Relaxed crystal structures

TbNbO4 (C2/c), relaxed in PBE:
{"group": "C2/c", "cell": {"a": 7.19, "b": 11.151, "c": 5.151, "beta": 132.17}, "sites": [["Tb", "4e", 0, 0.1277, 0.25], ["Nb", "4e", 0, 0.6099, 0.25], ["O", "8f", 0.1589, 0.2907, 0.6595], ["O", "8f", 0.2491, 0.4664, 0.1951]]}

Ba2TbNbO6 (I4/m), relaxed in PBE:
{"group": "I4/m", "cell": {"a": 6.008, "c": 8.575}, "sites": [["Ba", "4d", 0, 0.5, 0.25], ["Tb", "2a", 0, 0, 0], ["Nb", "2b", 0, 0, 0.5], ["O", "4e", 0, 0, 0.2651], ["O", "8h", 0.2306, 0.3008, 0]]}

Ba2TmNbO6 (Fm-3m), relaxed in PBE:
{"group": "Fm-3m", "cell": {"a": 8.453}, "sites": [["Ba", "8c", 0.25, 0.25, 0.25], ["Tm", "4a", 0, 0, 0], ["Nb", "4b", 0.5, 0.5, 0.5], ["O", "24e", 0.2623, 0, 0]]}

Sr2TmNbO6 (P21/c), relaxed in PBE:
{"group": "P2_1/n", "cell": {"a": 5.811, "b": 5.884, "c": 8.251, "beta": 90.17}, "sites": [["Sr", "4e", 0.9922, 0.0347, 0.2496], ["Tm", "2c", 0, 0.5, 0], ["Nb", "2b", 0.5, 0, 0], ["O", "4e", 0.0775, 0.4783, 0.2632], ["O", "4e", 0.699, 0.2745, 0.0426], ["O", "4e", 0.2262, 0.201, 0.9605]]}

TmYb2NbO6 (P21/c), relaxed in PBE:
{"group": "P2_1/n", "cell": {"a": 5.568, "b": 5.839, "c": 8.056, "beta": 90.21}, "sites": [["Yb", "4e", 0.9805, 0.0605, 0.2476], ["Tm", "2c", 0, 0.5, 0], ["Nb", "2b", 0.5, 0, 0], ["O", "4e", 0.12, 0.4518, 0.2628], ["O", "4e", 0.6812, 0.2897, 0.0678], ["O", "4e", 0.2055, 0.1877, 0.9409]]}

La3NbO6 (R-3c), relaxed in PBE:
{"group": "R-3c", "cell": {"a": 9.438, "c": 11.05}, "sites": [["La", "18e", 0.3794, 0, 0.25], ["Nb", "6a", 0, 0, 0.25], ["O", "36f", 0.1796, 0.0192, 0.1257]]}

Ba2ErNbO6 (I4/m), relaxed in PBE:
{"group": "I4/m", "cell": {"a": 5.976, "c": 8.496}, "sites": [["Ba", "4d", 0, 0.5, 0.25], ["Er", "2a", 0, 0, 0], ["Nb", "2b", 0, 0, 0.5], ["O", "4e", 0, 0, 0.2631], ["O", "8h", 0.2377, 0.289, 0]]}

Ba2TmNbO6 (I4/m), relaxed in PBE:
{"group": "I4/m", "cell": {"a": 5.965, "c": 8.47}, "sites": [["Ba", "4d", 0, 0.5, 0.25], ["Tm", "2a", 0, 0, 0], ["Nb", "2b", 0, 0, 0.5], ["O", "4e", 0, 0, 0.2624], ["O", "8h", 0.2399, 0.2853, 0]]}
